Relaxed structures: F-43m TiCoSb(110) on I-42d CuGaS2(110)

3 cells of TiCoSb(110) on 2 of CuGaS2(110), with [1-1-2] along [1-10]; the film is strained by +4.9% and +3.4% in the plane and −2.8% along its normal. The learned potential PET-MAD placed the film on the substrate, for up to three pairs of terminations. DFT then relaxed up to 6 Å on each side of the interface, with the rest of the substrate held and the rest of the film rigid, and the same atoms of each slab alone.

The interface (33 Co, 24 Cu, 24 Ga, 48 S, 33 Sb and 33 Ti atoms), relaxed in r2SCAN+rVV10:
195
Lattice="4.3727 6.0972 0 -8.5019 6.0972 0 0 0 57.6" pbc="T T F"
S -3.189 2.337 7.243
S -5.254 8.434 7.243
S -7.486 5.406 7.567
S -1.048 5.406 7.567
Cu -1.369 3.237 8.097
Ga -5.573 6.471 8.088
Ga 0.864 6.471 8.088
Cu -3.434 9.334 8.097
Cu -6.149 8.968 9.264
Cu 0.289 8.968 9.264
S -4.242 5.25 9.443
S 2.195 5.25 9.443
Ga -2.126 6.092 9.44
Ga 4.312 6.092 9.44
S 0.088 2.283 9.475
S -1.976 8.38 9.475
S -3.174 2.287 11.309
Ga -1.013 3.061 11.319
S -7.455 5.346 11.326
S -1.018 5.346 11.326
Cu -5.294 6.093 11.304
Cu 1.143 6.093 11.304
S -5.239 8.384 11.309
Ga -3.078 9.158 11.319
Cu 0 0 13.195
S 0.029 2.285 13.197
Ga -4.251 3.049 13.195
Ga 2.186 3.049 13.195
S -4.22 5.337 13.193
S 2.218 5.337 13.193
Cu -2.065 6.097 13.195
S -2.035 8.382 13.197
S -3.187 2.288 15.073
Cu -1.032 3.049 15.071
S -1.003 5.334 15.069
Ga -5.283 6.097 15.071
Ga 1.154 6.097 15.071
S -5.252 8.385 15.073
Cu -3.097 9.146 15.071
S -3.067 11.431 15.069
Ga 0 0 16.947
S 0.031 2.288 16.945
Cu -4.251 3.049 16.947
Cu 2.186 3.049 16.947
S -4.221 5.334 16.948
S 2.216 5.334 16.948
Ga -2.065 6.097 16.947
S -2.033 8.385 16.945
Ga -1.032 3.049 18.823
S -7.438 5.337 18.824
S -1.001 5.337 18.824
Cu -5.283 6.097 18.823
Cu 1.154 6.097 18.823
S -5.254 8.382 18.821
S 1.183 8.382 18.821
Ga -3.097 9.146 18.823
Cu 0 0 20.698
S 0.029 2.285 20.7
Ga -4.251 3.049 20.698
Ga 2.186 3.049 20.698
S -4.22 5.337 20.697
S 2.218 5.337 20.697
Cu -2.065 6.097 20.698
S -2.035 8.382 20.7
S -3.187 2.288 22.576
Cu -1.032 3.049 22.574
S -1.003 5.334 22.572
Ga -5.283 6.097 22.574
Ga 1.154 6.097 22.574
S -5.252 8.385 22.576
Cu -3.097 9.146 22.574
S -3.067 11.431 22.572
S 0.114 2.288 24.43
Ga -2.109 6.141 24.398
Ga 4.357 6.089 24.427
Cu -4.199 3.075 24.472
S 2.197 5.337 24.485
S -4.249 5.375 24.45
S -2 8.42 24.468
Cu -6.226 9.137 24.507
Ga -1.011 3.077 26.235
S -1.068 5.375 26.292
Cu 1.075 6.19 26.286
S -3.065 11.406 26.262
S -3.11 2.345 26.355
S -5.177 8.362 26.388
Ga -3.001 9.1 26.436
Cu -5.09 6.065 26.669
Ga -4.128 4.114 27.628
Cu -2.506 6.061 27.938
S 0.108 2.449 28.229
Cu -8.212 6.251 28.152
S -1.592 8.368 28.159
Ga -6.128 9.291 28.291
S 1.591 5.41 28.363
S -6.159 5.716 29.121
Sb -2.899 4.496 30.103
Ti -0.084 5.387 30.173
Co -2.236 7.119 30.172
Co -0.738 3.035 30.267
Ti -7.122 7.534 30.334
Sb -4.305 8.72 30.271
Ti -1.516 9.71 30.261
Sb 2.985 6.579 30.422
Co -3.534 11.155 30.468
Ti -3.563 6.566 32.124
Sb -0.703 7.584 32.128
Ti -2.236 2.559 32.211
Co -4.358 4.003 32.195
Co 1.33 6.015 32.192
Sb 0.681 3.524 32.26
Co -5.754 8.071 32.252
Ti -4.987 10.603 32.318
Sb -6.41 5.571 32.377
Co -0.833 3.001 34.237
Sb -2.897 4.564 34.221
Ti -0.058 5.564 34.218
Sb 2.835 6.591 34.227
Co -2.157 7.059 34.195
Sb -4.242 8.583 34.244
Ti -1.393 9.573 34.23
Ti -7.179 7.595 34.27
Co -3.592 11.115 34.287
Ti -2.225 2.504 36.234
Sb 0.671 3.526 36.232
Co -4.381 4.004 36.234
Sb -6.454 5.558 36.232
Co 1.368 6.037 36.234
Ti -3.601 6.569 36.234
Sb -0.705 7.59 36.232
Co -5.757 8.069 36.234
Ti -4.978 10.634 36.234
Co -0.818 2.988 38.241
Sb -2.891 4.542 38.239
Ti -0.039 5.553 38.241
Sb 2.858 6.574 38.239
Co -2.195 7.053 38.241
Ti -7.164 7.585 38.241
Sb -4.268 8.607 38.239
Ti -1.415 9.618 38.241
Co -3.571 11.118 38.241
Ti -2.225 2.504 40.248
Sb 0.671 3.526 40.246
Co -4.381 4.004 40.248
Sb -6.454 5.558 40.246
Co 1.368 6.037 40.248
Ti -3.601 6.569 40.248
Sb -0.705 7.59 40.246
Co -5.757 8.069 40.248
Ti -4.978 10.634 40.248
Co -0.818 2.988 42.255
Sb -2.891 4.542 42.253
Ti -0.039 5.553 42.255
Sb 2.858 6.574 42.253
Co -2.195 7.053 42.255
Ti -7.164 7.585 42.255
Sb -4.268 8.607 42.253
Ti -1.415 9.618 42.255
Co -3.571 11.118 42.255
Ti -2.225 2.504 44.262
Sb 0.671 3.526 44.26
Co -4.381 4.004 44.262
Sb -6.454 5.558 44.26
Co 1.368 6.037 44.262
Ti -3.601 6.569 44.262
Sb -0.705 7.59 44.26
Co -5.757 8.069 44.262
Ti -4.978 10.634 44.262
Co -0.823 2.987 46.229
Ti -0.046 5.551 46.237
Co -2.199 7.052 46.229
Ti -7.171 7.583 46.237
Ti -1.422 9.616 46.237
Co -3.576 11.117 46.229
Sb -2.901 4.541 46.276
Sb 2.849 6.573 46.276
Sb -4.277 8.605 46.276
Sb 0.671 3.529 48.212
Sb -6.454 5.562 48.212
Sb -0.705 7.594 48.212
Ti -2.217 2.507 48.32
Co -4.44 3.987 48.268
Co 1.309 6.019 48.268
Ti -3.593 6.572 48.32
Co -5.816 8.052 48.268
Ti -4.97 10.637 48.32
Co -0.886 2.968 50.045
Co -2.262 7.033 50.045
Co -3.639 11.098 50.045
Ti -0.117 5.529 50.081
Ti -7.243 7.561 50.081
Ti -1.494 9.594 50.081
Sb -2.953 4.528 50.395
Sb 2.796 6.56 50.395
Sb -4.33 8.592 50.395

The strained slab of F-43m TiCoSb(110) alone (33 Co, 33 Sb and 33 Ti atoms), relaxed in r2SCAN+rVV10:
99
Lattice="4.3727 6.0972 0 -8.5019 6.0972 0 0 0 33.6" pbc="T T F"
Sb -3.003 4.513 6.626
Sb 2.746 6.545 6.626
Sb -4.379 8.578 6.626
Co -0.857 2.983 7.002
Ti -0.147 5.517 6.967
Co -2.233 7.048 7.002
Ti -7.273 7.55 6.967
Ti -1.524 9.582 6.967
Co -3.61 11.113 7.002
Ti -2.187 2.515 8.717
Ti -3.563 6.58 8.717
Ti -4.94 10.645 8.717
Sb 0.702 3.541 8.841
Co -4.453 3.984 8.758
Sb -6.423 5.574 8.841
Co 1.296 6.017 8.758
Sb -0.674 7.606 8.841
Co -5.829 8.049 8.758
Co -0.812 2.995 10.81
Sb -2.903 4.542 10.764
Ti -0.067 5.541 10.805
Sb 2.846 6.574 10.764
Co -2.188 7.06 10.81
Ti -7.192 7.574 10.805
Sb -4.279 8.607 10.764
Ti -1.443 9.606 10.805
Co -3.564 11.125 10.81
Ti -2.22 2.508 12.787
Sb 0.676 3.529 12.785
Co -4.376 4.008 12.787
Sb -6.449 5.561 12.785
Co 1.373 6.04 12.787
Ti -3.596 6.572 12.787
Sb -0.7 7.594 12.785
Co -5.752 8.072 12.787
Ti -4.973 10.637 12.787
Co -0.813 2.991 14.794
Sb -2.886 4.545 14.792
Ti -0.034 5.556 14.794
Sb 2.863 6.577 14.792
Co -2.19 7.056 14.794
Ti -7.159 7.589 14.794
Sb -4.263 8.61 14.792
Ti -1.41 9.621 14.794
Co -3.566 11.121 14.794
Ti -2.22 2.508 16.801
Sb 0.676 3.529 16.799
Co -4.376 4.008 16.801
Sb -6.449 5.561 16.799
Co 1.373 6.04 16.801
Ti -3.596 6.572 16.801
Sb -0.7 7.594 16.799
Co -5.752 8.072 16.801
Ti -4.973 10.637 16.801
Co -0.813 2.991 18.808
Sb -2.886 4.545 18.806
Ti -0.034 5.556 18.808
Sb 2.863 6.577 18.806
Co -2.19 7.056 18.808
Ti -7.159 7.589 18.808
Sb -4.263 8.61 18.806
Ti -1.41 9.621 18.808
Co -3.566 11.121 18.808
Ti -2.22 2.508 20.815
Sb 0.676 3.529 20.812
Co -4.376 4.008 20.815
Sb -6.449 5.561 20.812
Co 1.373 6.04 20.815
Ti -3.596 6.572 20.815
Sb -0.7 7.594 20.812
Co -5.752 8.072 20.815
Ti -4.973 10.637 20.815
Co -0.818 2.99 22.782
Sb -2.896 4.544 22.829
Ti -0.041 5.554 22.79
Sb 2.853 6.576 22.829
Co -2.194 7.055 22.782
Ti -7.166 7.586 22.79
Sb -4.272 8.609 22.829
Ti -1.417 9.619 22.79
Co -3.571 11.12 22.782
Sb 0.676 3.533 24.765
Co -4.435 3.99 24.821
Sb -6.449 5.565 24.765
Co 1.314 6.023 24.821
Sb -0.7 7.598 24.765
Co -5.811 8.055 24.821
Ti -2.212 2.51 24.873
Ti -3.588 6.575 24.873
Ti -4.965 10.64 24.873
Co -0.881 2.972 26.598
Ti -0.112 5.532 26.634
Co -2.257 7.037 26.598
Ti -7.238 7.564 26.634
Ti -1.489 9.597 26.634
Co -3.634 11.101 26.598
Sb -2.948 4.531 26.948
Sb 2.801 6.563 26.948
Sb -4.325 8.596 26.948
